Relaxed point defects in Rh2WO6 (P42/mnm)

Each is one defect in a periodic cell, named by the atoms that it adds and removes. Nearby atoms may have rearranged, and its site needn't be the most stable one. Unless it was free, the lattice is the bulk crystal's, which may come from another functional.

W in place of one O atom (O59Rh20W11, charge +2), loosely relaxed in r2SCAN:
90
Lattice="0 4.6191 9.0931 9.2383 4.6191 0 -4.6191 9.2383 0" pbc="T T T"
O -1.392 3.226 0.016
W -0.023 4.63 0.033
O -1.381 7.892 0.049
W 0.323 9.131 0.042
W -2.559 9.632 0.015
W 4.588 9.266 0.057
O 5.94 10.662 0.063
O -0.953 10.046 1.341
O 0.901 3.662 1.374
O 5.517 3.766 1.449
O 3.769 5.47 1.425
O -0.954 5.552 1.423
O 5.503 8.317 1.409
O -3.632 8.542 1.367
O 3.607 10.126 1.441
Rh 2.297 2.296 1.494
O 8.257 5.546 1.533
Rh 2.372 6.85 1.52
Rh 6.89 6.971 1.536
O 1.017 8.299 1.495
Rh -2.348 6.94 1.575
Rh 2.281 11.571 1.557
Rh 0.014 4.63 2.981
Rh 4.576 9.223 3.009
Rh 0.031 9.262 3.03
Rh 4.588 13.871 3.041
Rh 4.653 4.661 3.062
O 1.456 6.029 3.106
O 6.018 6.082 3.126
O 3.223 7.76 3.086
O 7.815 7.84 3.114
O -1.341 7.862 3.125
O 5.932 10.649 3.113
O -3.26 10.66 3.105
O 1.401 10.728 3.135
O 3.167 12.436 3.117
O -1.321 12.539 3.283
O 0.923 3.718 4.517
O -0.94 5.537 4.485
W -2.321 6.952 4.464
O 0.93 8.35 4.546
O 5.576 8.374 4.538
O -0.949 10.153 4.513
W -2.304 11.576 4.477
O 5.575 12.975 4.506
O 3.684 5.548 4.595
W 6.92 6.942 4.563
W 2.335 6.97 4.604
O 3.698 10.182 4.551
W 2.31 11.566 4.644
O 0.959 12.985 4.608
O 3.665 14.776 4.56
O 3.29 7.939 5.834
O -1.471 7.846 5.948
Rh -0.007 4.651 6.012
O 5.954 6.034 5.952
O 1.351 6.055 5.953
O 7.871 7.832 5.956
O 1.349 10.613 5.958
O -3.202 10.712 6.002
O 6.041 10.741 5.965
O -1.449 12.399 6.023
O 3.296 12.471 5.966
Rh -0.057 9.232 6.062
Rh 4.67 9.296 6.061
Rh -0.061 13.832 6.092
Rh 4.66 13.895 6.066
O 8.251 10.224 7.492
Rh 2.333 11.518 7.536
Rh 6.872 11.642 7.546
Rh 2.339 16.133 7.502
Rh 2.236 6.931 7.57
Rh -2.339 11.533 7.595
O 0.919 12.925 7.622
O 3.73 14.721 7.628
O 0.813 8.337 7.662
O 5.59 8.312 7.656
O -0.951 10.114 7.66
O 3.719 10.162 7.67
O 5.511 13.042 7.688
O -3.649 13.166 7.75
O -1.055 14.627 7.761
W 4.626 9.198 9.036
W 8.717 9.402 9.037
O 3.239 7.837 9.062
O 1.385 10.615 9.071
O 6.065 10.575 9.071
O 3.223 12.458 9.072
O 1.403 15.234 9.062
O 3.336 16.924 9.069

W in place of one O atom (O59Rh20W11, charge +4), loosely relaxed in r2SCAN:
90
Lattice="0 4.6191 9.0931 9.2383 4.6191 0 -4.6191 9.2383 0" pbc="T T T"
W -0.042 4.676 0.03
O 1.379 6.043 0.043
O -1.351 7.862 0.014
O 3.19 7.865 0.047
O 5.952 10.647 0.018
W 0.344 9.126 0.082
W 4.608 9.276 0.076
O -1.02 10.029 1.288
Rh 2.291 2.358 1.375
O 0.9 3.715 1.375
O 5.545 3.78 1.435
O -0.995 5.517 1.416
O 3.841 5.529 1.417
O 5.534 8.322 1.409
O -3.578 8.543 1.387
O 8.295 5.544 1.538
Rh -2.339 6.924 1.549
Rh 6.924 6.97 1.529
O 1.01 8.27 1.529
O 3.659 10.157 1.467
Rh 2.393 6.858 1.581
Rh 2.292 11.573 1.568
Rh -0.043 4.586 2.994
Rh 4.654 4.643 3.029
Rh -0.027 9.239 3.019
Rh 4.631 9.261 3.042
O -3.243 10.673 3.033
Rh 4.612 13.869 3.044
O 1.365 5.972 3.141
O 6.039 6.08 3.112
O -1.42 7.801 3.116
O 7.754 7.832 3.124
O 1.367 10.713 3.13
O 6.004 10.705 3.11
O 3.2 12.44 3.129
O 3.272 3.252 3.175
O 3.284 7.833 3.167
W -2.321 11.552 4.448
O 0.92 3.705 4.499
O -0.953 5.523 4.517
O 3.657 5.53 4.544
W 2.291 6.912 4.486
O 0.932 8.352 4.508
O -0.953 10.15 4.512
O 5.561 12.966 4.547
W 6.902 6.92 4.61
O 5.531 8.331 4.593
O 3.675 10.151 4.572
W 2.308 11.566 4.611
W 6.893 11.569 4.596
O 0.927 12.973 4.59
O 3.666 14.772 4.559
O 7.903 7.838 5.948
O -1.388 7.906 5.915
Rh 0.032 4.67 6.001
O 5.93 6.007 5.964
O 1.409 6.121 6.021
O 3.161 7.804 6
Rh 0.004 9.263 6.049
O 5.953 10.642 5.952
O -3.212 10.686 5.968
O 1.393 10.655 5.979
O -1.467 12.398 5.966
O 3.245 12.47 5.979
Rh 4.575 9.215 6.106
Rh -0.095 13.832 6.066
Rh 4.631 13.881 6.081
O 8.299 10.267 7.447
Rh -2.329 11.51 7.549
Rh 6.889 11.65 7.489
Rh 2.34 16.127 7.498
O 5.576 8.289 7.65
O -0.908 10.137 7.633
Rh 2.314 11.556 7.588
O 0.875 12.972 7.613
O 3.711 14.708 7.648
Rh 2.269 7.022 7.678
O 0.906 8.431 7.661
O 3.721 10.223 7.711
O 5.476 13.002 7.693
O -3.641 13.144 7.728
O -1.102 14.625 7.777
W 4.691 9.261 9.018
W 8.663 9.425 9.008
O 6.231 10.521 9.024
O -1.354 7.839 9.057
O 3.283 7.934 9.077
W -2.594 14.129 9.076
O 1.406 15.238 9.078
O 3.334 16.939 9.063

W in place of one O atom (O59Rh20W11, charge +5, atomic moments summing to 2.9 μB), loosely relaxed in r2SCAN:
90
Lattice="0 4.6191 9.0931 9.2383 4.6191 0 -4.6191 9.2383 0" pbc="T T T"
O 1.454 1.34 0.033
O 6.016 6 0.016
O -1.426 7.876 0.007
O 3.216 12.526 0.012
W 4.613 4.59 0.072
O 5.554 3.664 1.428
O -0.852 5.571 1.39
O 3.711 5.562 1.421
O -3.763 8.307 1.428
O 0.931 8.315 1.394
O 5.429 8.369 1.419
O 3.703 10.091 1.41
O 0.763 3.555 1.541
O 8.483 5.718 1.487
Rh -2.323 6.917 1.51
Rh 2.319 6.939 1.497
Rh 6.862 7.007 1.492
O -0.848 10.136 1.459
Rh 2.288 11.469 1.508
Rh 2.375 2.309 1.648
W 0.254 2.162 2.995
Rh 4.676 4.661 3.02
Rh 0.007 4.801 3.007
Rh 0.08 9.186 2.991
Rh 4.548 9.235 3.009
Rh 4.597 13.742 3.027
O 1.493 6.074 3.083
O 6.089 6.111 3.119
O -1.371 7.834 3.088
O 3.161 7.812 3.095
O 7.795 7.922 3.107
O 1.433 10.597 3.096
O 5.968 10.611 3.128
O 3.08 12.285 3.109
O -1.285 12.475 3.147
O 0.832 3.525 4.416
O -0.885 5.63 4.549
W -2.317 6.939 4.458
O 5.475 8.311 4.544
O -0.925 10.02 4.506
W -2.126 11.432 4.478
O 3.835 14.994 4.507
O 3.753 5.561 4.558
W 2.356 6.935 4.634
O 0.926 8.259 4.574
O 3.687 10.169 4.574
W 2.304 11.552 4.64
O 0.915 12.936 4.56
O 5.564 12.955 4.553
W 6.726 6.963 4.697
O 1.428 5.944 5.945
O 7.765 7.931 5.944
Rh -0.027 4.618 6.036
O -1.468 7.787 5.991
O 3.259 7.884 5.991
O -3.125 10.642 5.971
O 1.349 10.568 5.974
O 6.062 10.659 5.973
O -1.481 12.481 5.97
O 3.229 12.51 5.981
O 1.362 15.188 6.024
Rh -0.014 9.149 6.082
Rh 4.63 9.308 6.09
Rh -0.046 13.799 6.085
Rh 4.673 13.913 6.086
Rh 2.32 11.508 7.546
Rh -2.33 11.566 7.542
Rh 2.33 6.911 7.564
O 5.53 8.425 7.64
O -0.932 10.192 7.634
Rh 6.923 11.521 7.559
O -3.737 12.923 7.629
O 5.531 12.903 7.645
Rh 2.273 16.23 7.571
O 0.911 8.268 7.692
O 3.765 10.167 7.661
O 8.37 10.184 7.664
O 0.866 12.872 7.674
O -0.914 14.745 7.658
O 3.69 14.849 7.658
O 3.295 7.85 9.03
W -0.061 9.281 8.964
O 3.216 12.469 9.033
W -4.549 13.832 9.022
W 4.599 13.867 8.991
O 1.378 15.234 9.042
O -1.431 7.924 9.07
O 1.409 10.543 9.085
W -0.018 13.839 9.071
O 6.006 15.241 9.06

W in place of one Rh atom (O60Rh19W11, charge +1), loosely relaxed in r2SCAN:
90
Lattice="0 4.6191 9.0931 9.2383 4.6191 0 -4.6191 9.2383 0" pbc="T T T"
O 1.383 1.36 0.017
O -1.406 3.242 0.011
W 4.622 4.615 0.03
O 5.988 6.013 0.042
O -1.381 7.848 0.015
W 0.02 9.247 0.027
O 1.389 10.635 0.011
O 3.246 12.5 0.051
W 4.609 13.859 0.078
O 0.918 3.736 1.407
O 5.518 3.69 1.431
O -0.803 5.474 1.438
O 3.677 5.511 1.415
O 0.927 8.339 1.428
O 5.426 8.393 1.432
O -0.902 10.149 1.425
O 3.707 10.119 1.396
Rh 2.299 2.311 1.517
O 8.256 5.618 1.547
Rh -2.255 6.872 1.547
Rh 2.307 6.926 1.509
O -3.635 8.251 1.539
Rh 2.324 11.54 1.534
Rh 6.87 6.992 1.562
W 4.628 13.86 2.896
Rh 0.083 4.623 3.008
Rh 4.58 4.592 3.024
Rh 4.536 9.237 3.005
Rh 0.037 9.263 3.036
O 5.946 6.008 3.131
O 1.473 6.053 3.109
O 3.14 7.81 3.108
O -1.335 7.851 3.128
O 7.881 7.904 3.134
O -3.24 10.615 3.092
O 5.973 10.586 3.132
O 1.453 10.69 3.128
O -1.451 12.393 3.117
O 3.254 12.48 3.1
O 5.532 12.96 4.437
O 3.713 14.771 4.425
O -0.907 5.532 4.511
W -2.263 6.866 4.453
W 6.882 6.995 4.452
O 5.518 8.328 4.512
O 0.944 12.94 4.545
O 0.954 3.67 4.561
O 3.706 5.551 4.571
W 2.313 6.922 4.626
O 0.913 8.307 4.583
O -0.94 10.156 4.565
O 3.662 10.182 4.569
W 2.258 11.505 4.659
W -2.256 11.606 4.662
O 3.24 12.489 5.942
O 1.364 5.968 5.957
O 6.09 6.082 5.975
O -1.459 7.767 5.976
O 7.784 7.803 5.957
O 3.26 7.866 5.974
O -3.237 10.638 5.959
O 1.322 10.592 5.987
O 6.069 10.672 5.957
O -1.334 12.517 5.989
Rh 4.618 13.872 6.034
Rh -0.037 4.586 6.083
Rh -0.061 9.178 6.095
Rh 4.649 9.274 6.075
Rh 0.069 13.915 6.085
Rh 2.323 6.898 7.549
Rh 2.314 11.542 7.533
Rh 6.939 11.509 7.572
Rh -2.338 11.591 7.569
O 5.549 12.931 7.64
O 3.699 14.808 7.647
Rh 2.309 16.197 7.568
O 0.903 8.258 7.664
O 5.533 8.373 7.675
O 3.739 10.142 7.657
O 8.34 10.097 7.67
O -0.96 10.165 7.669
O -3.77 12.98 7.667
O 0.928 12.975 7.673
O -0.868 14.761 7.668
W -0.012 9.233 9.022
O 1.388 10.617 9.039
O 3.239 12.462 9.039
W 4.618 13.851 9.008
O 3.233 7.837 9.079
O 6.017 15.243 9.081

W in place of one Rh atom (O60Rh19W11, charge +2, atomic moments summing to 0.9 μB), loosely relaxed in r2SCAN:
90
Lattice="0 4.6191 9.0931 9.2383 4.6191 0 -4.6191 9.2383 0" pbc="T T T"
O 1.382 1.363 0.019
O -1.408 3.242 0.015
O 5.984 6.023 0.017
O -1.38 7.844 0.031
O 1.391 10.629 0.025
O 6.015 10.625 0.01
O 3.246 12.496 0.042
W 0.015 9.242 0.079
W 4.614 13.863 0.068
O 0.917 3.744 1.409
O 5.473 3.736 1.443
O -0.8 5.47 1.438
O 3.716 5.457 1.432
O 0.955 8.297 1.426
O 5.448 8.367 1.436
O -0.919 10.175 1.427
O 3.674 10.16 1.39
Rh 2.296 2.331 1.513
O 8.258 5.606 1.538
Rh 2.33 6.889 1.511
O -3.632 8.251 1.537
Rh 2.295 11.582 1.529
Rh -2.254 6.87 1.557
Rh 6.876 6.973 1.563
W 4.636 13.86 2.89
Rh 0.083 4.62 3.007
Rh 4.578 4.59 3.027
Rh 4.529 9.234 3.017
Rh 0.048 9.264 3.026
O 3.164 3.165 3.113
O 1.482 6.03 3.108
O 5.941 6.005 3.141
O -1.321 7.847 3.126
O 3.151 7.786 3.108
O 7.872 7.903 3.126
O -3.238 10.629 3.081
O 5.966 10.583 3.134
O 1.45 10.708 3.118
O 3.245 12.494 3.098
W -2.262 6.866 4.446
O 5.539 12.962 4.418
O 3.714 14.782 4.413
O -0.911 5.526 4.511
W 6.891 6.986 4.453
O 5.512 8.332 4.523
O 0.951 3.669 4.564
O 3.703 5.547 4.579
W 2.319 6.918 4.635
O 0.923 8.314 4.573
O -0.927 10.16 4.551
O 3.662 10.173 4.58
O 0.938 12.936 4.552
W 2.252 11.519 4.66
W -2.255 11.608 4.66
O 3.236 12.502 5.932
O 1.354 5.965 5.952
O -1.459 7.777 5.972
O 7.789 7.784 5.962
O 3.263 7.858 5.987
O -3.229 10.634 5.95
O 1.323 10.605 5.994
O 6.063 10.686 5.958
O -1.338 12.513 5.996
Rh 4.622 13.875 6.021
O 1.476 15.305 5.981
Rh -0.042 4.584 6.082
Rh -0.057 9.181 6.087
Rh 4.652 9.274 6.087
Rh 0.065 13.914 6.093
Rh 2.324 6.882 7.548
Rh 2.291 11.58 7.54
Rh 6.932 11.531 7.568
Rh -2.34 11.59 7.576
O 5.519 12.972 7.634
O 3.729 14.765 7.631
Rh 2.335 16.157 7.569
O 0.904 8.251 7.66
O 5.581 8.321 7.686
O 8.334 10.109 7.663
O -0.959 10.165 7.666
O 3.695 10.189 7.657
O -3.771 12.979 7.666
O 0.906 13.007 7.671
O -0.854 14.739 7.671
W -0.016 9.231 9.014
W 4.614 9.242 9.029
O 1.391 10.616 9.036
O 3.233 7.842 9.053
O 3.234 12.458 9.065
W 4.621 13.856 9.072
